Relaxed surfaces of Mg3BN3 (P63/mmc)

Miller indices refer to the conventional cell with roughly a = 3.5 Å, c = 16.0 Å. A slab's termination, or an adsorbate's site, needn't be the most stable one. Unless it was free, the lattice is the bulk crystal's, which may come from another functional.

A (10-18) slab (14 B, 42 Mg and 42 N atoms), relaxed in r2SCAN with the first 51 atoms held:
98
Lattice="3.5349 0 0 0 29.257 0 0 0 28.8392" pbc="T T F"
N 0 5.111 11.631
Mg 1.767 6.306 11.595
N 0 9.984 11.626
N 0 19.739 11.631
Mg 1.767 13.662 11.657
B 1.767 1.816 12.184
Mg 1.767 9.13 12.184
B 1.767 16.444 12.184
Mg 1.767 23.758 12.184
N 0 13.149 12.738
Mg 1.767 19.227 12.711
N 0 22.904 12.743
N 0 27.777 12.738
Mg 1.767 26.582 12.774
N 1.767 2.548 13.305
Mg 0 3.744 13.269
N 1.767 7.421 13.301
Mg 0 11.099 13.332
N 1.767 17.177 13.305
Mg 0 6.567 13.859
B 0 13.881 13.859
Mg 0 21.196 13.859
B 0 28.51 13.859
N 1.767 10.586 14.413
Mg 0 16.664 14.386
N 1.767 20.342 14.417
Mg 0 24.019 14.449
N 1.767 25.215 14.413
Mg 1.767 1.181 14.944
N 0 4.859 14.976
Mg 1.767 8.536 15.007
N 0 14.614 14.98
N 0 29.243 14.98
Mg 1.767 4.005 15.534
B 1.767 11.319 15.534
Mg 1.767 18.633 15.534
B 1.767 25.947 15.534
N 0 8.024 16.088
Mg 1.767 14.101 16.061
N 0 17.779 16.092
Mg 1.767 21.457 16.123
N 0 22.652 16.088
Mg 0 27.876 16.619
N 1.767 2.296 16.65
Mg 0 5.974 16.682
N 1.767 12.052 16.655
N 1.767 26.68 16.655
Mg 0 1.442 17.209
B 0 8.756 17.209
Mg 0 16.071 17.209
B 0 23.385 17.209
Mg 0 0.875 7.126
N 1.767 1.063 7.745
N 1.767 5.844 7.961
Mg 0 4.906 8.075
Mg 1.767 28.434 8.747
B 1.767 6.788 8.878
Mg 1.767 2.244 9.393
N 0 27.905 9.396
N 0 3.466 9.515
N 0 18.022 9.572
N 1.767 7.692 9.898
Mg 0 8.725 10.057
N 1.767 12.416 10.091
Mg 0 16.197 10.157
Mg 0 26.079 10.297
Mg 0 11.681 10.388
B 0 4.268 10.581
B 0 18.863 10.55
N 1.767 1.036 11.106
N 1.767 15.647 11.113
N 1.767 25.414 11.097
Mg 0 29.066 11.056
Mg 0 21.667 11.158
Mg 0 11.634 17.601
N 1.767 15.322 17.613
Mg 0 19.013 17.666
N 1.767 5.534 17.796
N 1.767 20.068 17.837
N 0 9.602 18.273
N 0 24.138 18.306
Mg 1.767 3.396 18.396
Mg 1.767 25.27 18.376
N 0 28.953 18.383
Mg 1.767 28.087 18.829
B 1.767 6.327 18.864
B 1.767 20.917 18.899
Mg 1.767 9.073 19.219
N 0 2.799 19.347
Mg 0 22.727 19.776
N 1.767 7.183 19.922
N 1.767 21.808 19.872
Mg 0 0.926 20
N 1.767 26.428 20.028
B 0 3.72 20.39
Mg 0 26.703 20.736
Mg 0 6.411 20.803
N 0 4.609 21.325
